Relaxed surfaces of CMgY2S2 (P-3m1)

Miller indices refer to the conventional cell with roughly a = 3.7 Å, c = 9.3 Å. A slab's termination, or an adsorbate's site, needn't be the most stable one. Unless it was free, the lattice is the bulk crystal's, which may come from another functional.

A (01-12) slab (5 C, 5 Mg, 10 S and 10 Y atoms), relaxed in r2SCAN:
30
Lattice="3.712 0 0 0 11.3595 0 0 0 26.1487" pbc="T T F"
S 1.856 1.998 7.636
S 1.856 5.652 7.677
Y 0 7.872 7.78
Mg 0 3.822 7.874
C 1.856 9.477 7.983
Y 0 11.217 7.955
Mg 1.856 5.667 10.331
C 0 0.02 10.426
S 0 3.86 10.38
Y 1.856 9.642 10.352
Y 1.856 1.71 10.525
S 0 7.474 10.465
Y 0 0.117 12.946
S 1.856 5.683 12.991
C 1.856 1.819 13.074
Mg 0 7.499 13.074
Y 0 3.522 13.203
S 1.856 9.315 13.158
Y 1.856 1.929 15.624
C 0 3.619 15.723
S 0 7.525 15.684
Y 1.856 5.356 15.797
Mg 1.856 9.331 15.818
S 0 11.138 15.769
Y 0 3.781 18.194
C 1.856 5.522 18.166
Mg 0 11.177 18.274
Y 0 7.126 18.369
S 1.856 1.641 18.512
S 1.856 9.346 18.472

A (01-13) slab (10 C, 10 Mg, 20 S and 20 Y atoms), relaxed in r2SCAN:
60
Lattice="7.424 0 0 -1.856 13.4428 0 0 0 26.4975" pbc="T T F"
S 1.872 1.211 7.877
S 5.552 1.213 7.877
Mg 0 2.572 7.963
Y 5.567 12.735 8.611
Y 1.857 12.762 8.605
C 0.005 11.06 9.015
C 3.706 11.06 9.014
Y 1.851 9.484 9.128
Y 5.573 9.476 9.13
S -0.001 7.303 9.424
S 3.713 7.335 9.424
S 0 3.848 10.005
Mg 1.917 5.636 10.004
Mg 5.507 5.636 10.005
S 3.712 3.829 10.185
Y 1.893 1.696 10.737
Y 5.531 1.695 10.737
C 0 0.019 11.012
C 3.712 0.026 11.031
Y -0.005 11.74 11.276
Y 3.717 11.738 11.275
S 1.856 9.638 11.841
S 5.568 9.641 11.845
Mg 0.002 7.865 12.041
Mg 3.709 7.869 12.05
S 1.842 6.092 12.433
S 5.582 6.094 12.434
Y 3.712 3.988 13.043
Y 0 3.988 13.051
C 1.856 2.306 13.249
C 5.568 2.306 13.249
Y 3.712 0.624 13.447
Y 0 0.625 13.454
S 0.014 11.963 14.064
S 3.698 11.961 14.064
Mg 5.571 10.186 14.447
Mg 1.854 10.19 14.457
S 0 8.417 14.656
S 3.712 8.414 14.653
Y 1.861 6.315 15.222
Y 5.563 6.317 15.223
C 0 4.586 15.467
C 3.712 4.594 15.486
Y 1.819 2.917 15.761
Y 5.605 2.917 15.761
S 0 0.784 16.312
S 3.712 0.765 16.492
Mg -0.061 12.419 16.493
Mg 3.773 12.42 16.493
S 5.567 10.721 17.074
S 1.857 10.753 17.073
Y 0.005 8.572 17.369
Y 3.707 8.58 17.367
C 1.851 6.996 17.482
C 5.574 6.996 17.483
Y -0.001 5.293 17.892
Y 3.713 5.32 17.886
Mg 3.712 2.04 18.535
S 1.84 3.401 18.62
S 5.584 3.4 18.62
